Relaxed surfaces of Y3In2Ga3O12 (Ia-3d)

Miller indices refer to the conventional cell with roughly a = 12.7 Å. A slab's termination, or an adsorbate's site, needn't be the most stable one. Unless it was free, the lattice is the bulk crystal's, which may come from another functional.

A (100) slab (24 Ga, 16 In, 96 O and 24 Y atoms), relaxed in r2SCAN with the first 60 atoms held:
160
Lattice="12.5848 0 0 0 12.5848 0 0 0 27.8848" pbc="T T F"
O 11.823 1.98 12.016
O 0.762 4.312 12.016
O 7.054 8.272 12.016
O 5.531 10.605 12.016
In 0 0 12.369
In 6.292 0 12.369
Ga 3.146 1.573 12.369
Y 9.439 1.573 12.369
Y 3.146 4.719 12.369
Ga 9.439 4.719 12.369
In 0 6.292 12.369
In 6.292 6.292 12.369
Ga 3.146 7.865 12.369
Y 9.439 7.865 12.369
Y 3.146 11.012 12.369
Ga 9.439 11.012 12.369
O 7.054 1.98 12.723
O 5.531 4.312 12.723
O 11.823 8.272 12.723
O 0.762 10.605 12.723
O 4.312 0.354 13.131
O 8.272 5.939 13.131
O 1.98 6.646 13.131
O 10.605 12.231 13.131
O 2.385 2.792 13.536
O 10.2 3.5 13.536
O 3.908 9.085 13.536
O 8.677 9.792 13.536
Y 0 3.146 13.942
Ga 6.292 3.146 13.942
Ga 0 9.439 13.942
Y 6.292 9.439 13.942
O 0.354 0.762 14.349
O 12.231 5.531 14.349
O 5.939 7.054 14.349
O 6.646 11.823 14.349
O 9.085 1.166 14.754
O 3.5 5.126 14.754
O 9.792 7.459 14.754
O 2.792 11.419 14.754
O 5.126 2.385 15.162
O 7.459 3.908 15.162
O 1.166 8.677 15.162
O 11.419 10.2 15.162
Ga 1.573 0 15.515
Y 4.719 0 15.515
Ga 7.865 0 15.515
Y 11.012 0 15.515
In 3.146 3.146 15.515
In 9.439 3.146 15.515
Y 1.573 6.292 15.515
Ga 4.719 6.292 15.515
Y 7.865 6.292 15.515
Ga 11.012 6.292 15.515
In 3.146 9.439 15.515
In 9.439 9.439 15.515
O 11.419 2.385 15.869
O 1.166 3.908 15.869
O 7.459 8.677 15.869
O 5.126 10.2 15.869
O 12.278 12.403 7.819
Y 6.321 9.455 7.924
Ga 12.542 10.612 7.937
O 0.201 5.953 7.975
O 6.726 7.326 8.009
O 5.942 11.635 8.079
O 1.718 10.571 8.186
O 3.479 1.156 8.53
O 9.142 5.158 8.463
O 2.949 7.479 8.549
O 9.601 11.466 8.511
O 11.642 9.271 8.685
O 7.61 2.223 8.98
O 4.963 4.092 9.009
Ga 1.514 6.396 9.085
Ga 7.921 6.385 9.059
Ga 4.73 12.545 9.138
Y 11.108 6.047 9.232
Ga 11 12.51 9.193
Y 1.675 0.149 9.321
Y 7.811 0.086 9.291
In 3.133 3.144 9.27
In 9.387 3.224 9.268
Y 4.731 6.241 9.309
In 3.059 9.41 9.264
In 9.601 9.547 9.272
O 1.212 2.306 9.63
O 5.082 8.86 9.557
O 7.542 10.029 9.582
O 11.302 3.916 9.724
O 9.273 7.562 9.74
O 9.948 1.195 9.929
O 2.65 5.158 9.934
O 3.51 11.385 10.004
O 6.741 5.682 10.34
O 5.889 0.715 10.386
O 0.318 7.171 10.413
O 12.29 11.724 10.355
Y 6.282 3.151 10.56
Ga 0.007 3.136 10.732
Ga 6.301 9.445 10.843
Y 12.565 9.364 10.916
O 3.89 2.795 11.234
O 8.653 3.503 11.248
O 2.335 9.098 11.209
O 10.243 9.788 11.248
O 1.985 0.327 11.638
O 4.32 6.672 11.575
O 8.28 12.218 11.564
O 10.578 5.988 11.653
O 3.471 7.441 16.232
O 9.142 11.45 16.236
O 2.756 1.202 16.306
O 9.781 5.135 16.309
O 12.237 7.035 16.627
O 0.297 11.925 16.644
O 6.65 0.822 16.711
O 5.959 5.476 16.679
Ga 0.011 3.141 17.036
Y 6.276 3.201 16.972
Y 0.049 9.389 17.25
Ga 6.307 9.456 17.166
O 2.332 9.949 17.408
O 8.699 2.827 17.525
O 3.991 3.455 17.544
O 10.147 8.876 17.452
O 1.945 5.78 17.854
O 4.272 12.246 17.921
O 5.497 8.166 18.125
O 8.197 6.534 18.194
O 7.178 10.758 18.175
O 10.464 0.34 18.272
O 0.526 1.894 18.346
O 11.957 4.369 18.292
Y 3.049 1.578 18.593
Y 9.53 4.727 18.587
In 0.028 6.431 18.59
Y 9.509 10.703 18.621
In 6.232 12.485 18.611
Ga 3.14 4.698 18.722
In 6.169 6.298 18.667
Y 3.213 8.02 18.663
In 12.57 12.395 18.65
Ga 9.462 1.709 18.848
Ga 3.058 11.012 18.777
Ga 9.475 7.809 18.891
O 0.974 8.17 18.891
O 11.715 10.594 18.859
O 7.067 4.183 19.266
O 5.262 1.692 19.437
O 4.272 5.969 19.412
O 10.659 6.447 19.377
O 1.949 12.411 19.373
O 7.883 1.118 19.724
O 2.182 3.478 19.779
O 3.684 9.736 19.822
Ga 6.763 2.551 19.898
O 10.358 2.939 19.909
Y 0.002 3.186 19.95
O 8.994 9.144 19.945

A (110) slab (24 Ga, 16 In, 96 O and 24 Y atoms), relaxed in r2SCAN:
160
Lattice="10.8987 0 0 -3.6329 10.2754 0 0 0 33.0975" pbc="T T F"
O 6.349 7.993 7.401
O 7.019 4.913 7.715
In -1.79 5.192 7.927
O -0.008 6.175 8.066
O 6.785 1.813 8.176
Ga 6.56 6.599 8.498
O 9.63 1.163 8.604
Ga 6.256 3.415 8.632
O 3.627 8.857 8.65
In 6.724 9.555 8.556
O 4.402 3.456 8.776
Y 2.971 1.853 8.993
O 8.4 6.859 8.991
Y -0.577 8.235 8.988
O -2.169 10.036 9.082
O 4.071 0.011 9.406
Y 7.578 0.455 9.508
O -1.276 4.16 9.632
O 3.107 5.87 9.679
Ga 2.978 7.691 9.837
Ga -0.776 2.401 9.878
O 1.09 2.798 9.967
Y 0.999 5.239 9.981
O 1.077 7.534 10.239
O 5.955 6.414 10.251
O 6.746 3.913 10.442
Y 4.516 4.57 10.834
O 6.558 9.322 10.811
Ga -2.519 9.622 10.932
O 3.638 2.2 11.042
O -1.547 8.087 11.039
Ga 4.556 0.584 11.086
Y 8.169 5.83 11.058
O 9.121 1.715 11.281
O 6.334 0.878 11.369
O 3.617 8.534 11.396
O -0.447 5.653 11.788
O 2.345 4.635 11.896
In 5.489 7.778 11.912
In 1.866 2.604 12.129
In 7.316 2.643 12.082
In 0.163 7.684 12.206
O 1.319 0.542 12.284
O 0.573 9.767 12.511
O 4.646 5.976 12.818
O 8.238 4.413 12.905
O 7.28 6.965 12.874
O 5.546 3.43 13.007
Y 10.035 0.691 13.187
O 0.085 2.924 13.227
Ga -0.838 4.521 13.206
Ga 2.862 5.789 13.249
Y 2.859 9.658 13.216
O 1.88 7.352 13.357
O 7.835 1.321 13.732
O 5.132 9.034 13.693
O 2.788 2.341 14.047
O -0.832 7.905 14.096
Ga 4.61 2.592 14.348
Y 6.368 5.176 14.288
Ga -2.665 7.743 14.279
Y -0.787 10.272 14.397
O -3.018 9.535 14.576
O 5.028 0.823 14.67
O -0.33 5.116 14.882
O 2.372 5.176 14.934
O 10.079 1.588 15.349
Ga 8.259 1.96 15.412
Y 1.006 3.234 15.449
Ga 4.681 8.374 15.38
O 2.871 8.746 15.401
Y 1.02 7.071 15.483
O 7.763 6.571 15.632
O 7.775 3.71 15.741
O 5.077 3.756 15.72
O 5.075 6.601 15.734
O 1.895 1.183 16.277
O 0.164 9.12 16.298
In 0.115 0.024 16.526
In -1.739 5.165 16.497
In 5.565 0.024 16.572
In 3.711 5.165 16.601
O 7.345 1.183 16.821
O 5.614 9.12 16.799
O 2.325 3.71 17.357
O -0.372 3.756 17.378
O -0.374 6.601 17.363
O 2.314 6.571 17.466
Y 6.455 3.234 17.648
Y 6.469 7.071 17.614
O 4.629 1.588 17.749
Ga 2.81 1.96 17.686
Ga -0.769 8.374 17.718
O -2.578 8.746 17.696
O 5.119 5.116 18.216
O 7.821 5.176 18.164
O 10.478 0.823 18.427
O 2.431 9.535 18.522
Ga -0.839 2.592 18.749
Y 4.662 10.272 18.701
Y 0.919 5.176 18.809
Ga 2.785 7.743 18.819
O 4.618 7.905 19.002
O 8.237 2.341 19.05
O 2.385 1.321 19.366
O -0.318 9.034 19.405
O 7.329 7.352 19.74
Ga 8.311 5.789 19.849
Y 4.585 0.691 19.91
O 5.534 2.924 19.871
Ga 4.611 4.521 19.891
Y -2.591 9.658 19.881
O 0.097 3.43 20.09
O 2.788 4.413 20.192
O 1.831 6.965 20.223
O -0.803 5.976 20.279
O 6.023 9.767 20.587
O 6.768 0.542 20.813
In 5.612 7.684 20.892
In 1.866 2.643 21.016
In 7.316 2.604 20.969
O 7.795 4.635 21.201
In 0.04 7.778 21.186
O 5.002 5.653 21.31
O 0.884 0.878 21.728
O -1.833 8.534 21.701
O 3.671 1.715 21.816
Ga 10.005 0.584 22.011
Y 2.72 5.83 22.039
O 9.088 2.2 22.055
O 3.902 8.087 22.059
Ga 2.93 9.622 22.165
Y -0.933 4.57 22.264
O 1.109 9.322 22.287
O 1.296 3.913 22.655
O 0.505 6.414 22.847
O 6.526 7.534 22.859
O 6.539 2.798 23.13
Y 6.449 5.239 23.116
Ga 4.674 2.401 23.219
Ga -2.471 7.691 23.261
O 8.556 5.87 23.419
O 4.173 4.16 23.465
Y 2.129 0.455 23.589
O 9.52 0.011 23.691
O 3.28 10.036 24.016
Y 8.42 1.853 24.105
O 2.95 6.859 24.107
Y 4.873 8.235 24.11
O -1.047 3.456 24.321
O -1.822 8.857 24.448
O 4.181 1.163 24.494
Ga 0.807 3.415 24.465
In 1.274 9.555 24.542
Ga 1.11 6.599 24.6
O 1.336 1.813 24.921
O 5.441 6.175 25.032
In 3.66 5.192 25.17
O 1.569 4.913 25.383
O 0.899 7.993 25.696

A (100) slab (24 Ga, 16 In, 96 O and 24 Y atoms), relaxed in r2SCAN with the first 64 atoms held:
160
Lattice="12.5848 0 0 0 12.5848 0 0 0 27.4779" pbc="T T F"
O 10.605 0.354 11.608
O 1.98 5.939 11.608
O 8.272 6.646 11.608
O 4.312 12.231 11.608
O 0.762 1.98 12.016
O 11.823 4.312 12.016
O 5.531 8.272 12.016
O 7.054 10.605 12.016
In 0 0 12.369
In 6.292 0 12.369
Y 3.146 1.573 12.369
Ga 9.439 1.573 12.369
Ga 3.146 4.719 12.369
Y 9.439 4.719 12.369
In 0 6.292 12.369
In 6.292 6.292 12.369
Y 3.146 7.865 12.369
Ga 9.439 7.865 12.369
Ga 3.146 11.012 12.369
Y 9.439 11.012 12.369
O 5.531 1.98 12.723
O 7.054 4.312 12.723
O 0.762 8.272 12.723
O 11.823 10.605 12.723
O 8.272 0.354 13.131
O 4.312 5.939 13.131
O 10.605 6.646 13.131
O 1.98 12.231 13.131
O 10.2 2.792 13.536
O 2.385 3.5 13.536
O 8.677 9.085 13.536
O 3.908 9.792 13.536
Y 0 3.146 13.942
Ga 6.292 3.146 13.942
Ga 0 9.439 13.942
Y 6.292 9.439 13.942
O 12.231 0.762 14.349
O 0.354 5.531 14.349
O 6.646 7.054 14.349
O 5.939 11.823 14.349
O 3.5 1.166 14.754
O 9.085 5.126 14.754
O 2.792 7.459 14.754
O 9.792 11.419 14.754
O 7.459 2.385 15.162
O 5.126 3.908 15.162
O 11.419 8.677 15.162
O 1.166 10.2 15.162
Y 1.573 0 15.515
Ga 4.719 0 15.515
Y 7.865 0 15.515
Ga 11.012 0 15.515
In 3.146 3.146 15.515
In 9.439 3.146 15.515
Ga 1.573 6.292 15.515
Y 4.719 6.292 15.515
Ga 7.865 6.292 15.515
Y 11.012 6.292 15.515
In 3.146 9.439 15.515
In 9.439 9.439 15.515
O 1.166 2.385 15.869
O 11.419 3.908 15.869
O 5.126 8.677 15.869
O 7.459 10.2 15.869
Ga 6.292 3.146 7.385
Ga 0 9.439 7.385
Y 0 3.146 7.941
Y 6.292 9.439 7.941
O 0.377 0.972 8.031
O 12.208 5.321 8.031
O 5.916 7.264 8.031
O 6.669 11.613 8.031
O 9.203 1.107 8.483
O 3.382 5.185 8.483
O 9.674 7.4 8.483
O 2.91 11.478 8.483
O 5.143 2.318 8.786
O 7.441 3.974 8.786
O 1.149 8.611 8.786
O 11.436 10.267 8.786
Ga 1.593 0.069 9.102
Ga 10.992 6.223 9.102
Ga 4.699 6.362 9.102
Ga 7.885 12.515 9.102
Y 11.058 0.003 9.343
In 9.259 3.05 9.267
In 3.326 3.242 9.267
Y 1.526 6.29 9.343
Y 7.819 6.295 9.343
In 9.618 9.342 9.267
In 2.967 9.535 9.267
Y 4.766 12.582 9.343
O 11.34 2.529 9.556
O 1.245 3.763 9.556
O 7.537 8.821 9.556
O 5.048 10.056 9.556
O 2.844 1.238 9.846
O 9.741 5.054 9.846
O 3.449 7.531 9.846
O 9.136 11.347 9.846
O 6.699 0.707 10.323
O 5.885 5.585 10.323
O 12.178 7 10.323
O 0.407 11.877 10.323
Y 6.292 3.146 10.841
Y 0 9.439 10.841
Ga 0 3.146 10.865
Ga 6.292 9.439 10.865
O 8.618 2.768 11.206
O 3.967 3.525 11.206
O 10.259 9.06 11.206
O 2.326 9.817 11.206
O 9.736 1.141 16.192
O 2.849 5.151 16.192
O 9.142 7.433 16.192
O 3.443 11.444 16.192
O 5.955 0.736 16.613
O 6.629 5.557 16.613
O 0.337 7.028 16.613
O 12.248 11.849 16.613
Ga 0 3.146 17.166
Ga 6.292 9.439 17.166
Y 6.292 3.146 17.311
Y 0 9.439 17.311
O 3.943 2.741 17.424
O 8.641 3.551 17.424
O 2.349 9.034 17.424
O 10.236 9.843 17.424
O 1.896 0.499 17.909
O 10.689 5.794 17.909
O 4.396 6.791 17.909
O 8.188 12.086 17.909
O 11.69 1.926 18.161
O 0.894 4.366 18.161
O 7.187 8.218 18.161
O 5.398 10.659 18.161
In 12.492 0.037 18.608
Y 9.401 1.585 18.614
Y 3.183 4.708 18.614
In 0.093 6.255 18.608
In 6.385 6.33 18.608
Y 9.476 7.877 18.614
Y 3.109 11 18.614
In 6.2 12.547 18.608
Ga 3.168 1.619 18.72
Ga 9.417 4.674 18.72
Ga 3.125 7.911 18.72
Ga 9.46 10.966 18.72
O 7.142 1.784 18.893
O 5.443 4.508 18.893
O 11.735 8.077 18.893
O 0.85 10.8 18.893
O 4.249 0.256 19.297
O 8.336 6.036 19.297
O 2.044 6.549 19.297
O 10.541 12.328 19.297
O 2.63 2.949 19.824
O 9.955 3.344 19.824
O 3.662 9.241 19.824
O 8.922 9.636 19.824

A (211) slab (24 Ga, 16 In, 96 O and 24 Y atoms), relaxed in r2SCAN with the first 64 atoms held:
160
Lattice="10.8987 0 0 0 17.7975 0 0 0 26.094" pbc="T T F"
O 6.828 3.661 11.027
O 1.379 5.238 11.027
O 4.542 12.198 11.151
O 9.991 14.498 11.151
O 9.053 0.861 11.315
O 3.604 8.037 11.315
Y 2.725 3.337 11.503
Y 8.174 5.562 11.503
Ga 2.725 12.236 11.503
Ga 8.174 14.46 11.503
O 3.604 1.15 11.815
O 9.053 7.749 11.815
O 8.173 10.837 11.937
O 2.724 15.859 11.937
In 1.816 0 12.145
In 7.266 0 12.145
Ga 9.99 2.225 12.145
Ga 4.541 6.674 12.145
In 1.816 8.899 12.145
In 7.266 8.899 12.145
Ga 9.99 11.123 12.145
Ga 4.541 15.573 12.145
O 0.909 1.939 12.354
O 6.358 6.96 12.354
O 5.479 10.049 12.476
O 0.029 16.648 12.476
Ga 6.358 3.337 12.788
Ga 0.908 5.562 12.788
Y 6.358 12.236 12.788
Y 0.908 14.46 12.788
O 0.029 9.76 12.976
O 5.479 16.936 12.976
O 4.541 3.299 13.14
O 9.99 5.599 13.14
O 10.461 12.487 13.306
O 2.254 12.559 13.264
O 7.704 14.137 13.264
O 5.012 14.21 13.306
O 6.767 1.65 13.431
O 1.317 7.249 13.431
O 1.846 4.161 13.553
O 7.295 4.738 13.553
O 9.581 2.511 13.928
O 4.132 6.388 13.928
O 2.724 9.687 13.929
O 8.173 17.009 13.929
Y 4.541 1.112 14.072
Y 9.99 7.786 14.072
Ga 4.541 10.011 14.072
Ga 9.99 16.685 14.072
O 2.316 0.288 14.217
O 7.765 8.61 14.217
Y 0.908 2.225 14.714
In 3.633 4.449 14.714
In 9.082 4.449 14.714
Y 6.358 6.674 14.714
Y 0.908 11.123 14.714
O 5.012 11.698 14.672
In 3.633 13.348 14.714
In 9.082 13.348 14.714
O 10.461 14.998 14.672
Y 6.358 15.573 14.714
O 7.704 11.698 14.756
O 2.254 14.998 14.756
O 0.945 12.154 8.018
O 6.394 14.543 8.018
Ga 2.737 12.244 8.064
Ga 8.187 14.452 8.064
O 3.109 10.531 8.416
O 9.043 12.942 8.38
O 3.594 13.754 8.38
O 8.559 16.165 8.416
O 9.831 1.445 8.668
O 4.382 7.454 8.668
O 6.048 11.321 8.982
O 0.599 15.375 8.982
O 9.6 9.354 9.122
O 4.151 17.342 9.122
Ga 0.618 1.457 9.231
Ga 6.067 7.442 9.231
Y 0.811 10.253 9.187
Y 6.26 16.443 9.187
In 5.445 13.258 9.442
In 10.894 13.438 9.442
O 1.404 3.039 9.452
O 6.853 5.86 9.452
In 5.414 4.357 9.627
In 10.863 4.541 9.627
Y 8.138 11.135 9.578
Y 2.689 15.561 9.578
O 4.147 2.765 9.679
O 9.596 6.134 9.679
Y 8.14 2.132 9.792
Y 2.691 6.767 9.792
O 6.631 8.937 10.032
O 1.181 17.76 10.032
Y 4.587 10.119 10.112
Y 10.036 16.577 10.112
O 6.408 0.775 10.165
Ga 4.485 1.015 10.151
Ga 9.934 7.884 10.151
O 0.958 8.124 10.165
O 10.408 11.553 10.405
O 4.959 15.143 10.405
O 7.242 13.099 10.716
O 1.793 13.598 10.716
O 9.495 3.562 10.92
O 4.046 5.337 10.92
O 2.268 10.545 10.919
O 7.718 16.152 10.919
O 10.451 0.264 15.167
O 5.002 8.635 15.167
Ga 8.151 9.997 15.41
Ga 2.701 16.699 15.41
Y 8.261 1.152 15.504
O 3.179 2.483 15.454
O 8.628 6.415 15.454
Y 2.811 7.746 15.504
O 9.991 9.684 15.486
O 4.542 17.013 15.486
O 0.008 4.103 15.774
O 5.457 4.796 15.774
O 6.018 1.703 16.039
O 0.568 7.196 16.039
O 10.613 12.607 15.982
O 5.164 14.089 15.982
O 8.176 3.256 16.176
O 2.726 5.643 16.176
O 2.361 12.482 16.249
O 7.81 14.214 16.249
Y 6.244 12.293 16.467
Y 0.794 14.403 16.467
Ga 6.414 3.453 16.717
Ga 0.964 5.446 16.717
O 1.67 9.794 16.697
O 7.12 16.903 16.697
O 7.113 10.211 16.897
O 1.664 16.485 16.897
O 1.064 1.873 17.111
O 6.513 7.026 17.111
Ga 2.945 11.012 17.119
Ga 8.394 15.685 17.119
In 5.324 0.144 17.227
In 10.773 8.754 17.227
In 0.094 0.006 17.257
In 5.543 8.893 17.257
Ga 2.88 2.268 17.378
Ga 8.329 6.63 17.378
O 9.289 1.155 17.51
O 3.839 7.743 17.51
O 4.625 10.925 17.609
O 10.074 15.771 17.609
Y 9.956 3.38 17.804
Y 4.507 5.519 17.804
O 3.703 0.79 18.119
O 9.152 8.109 18.119
O 3.283 3.824 18.164
O 8.733 5.075 18.164
O 6.026 4.035 18.356
O 0.576 4.864 18.356
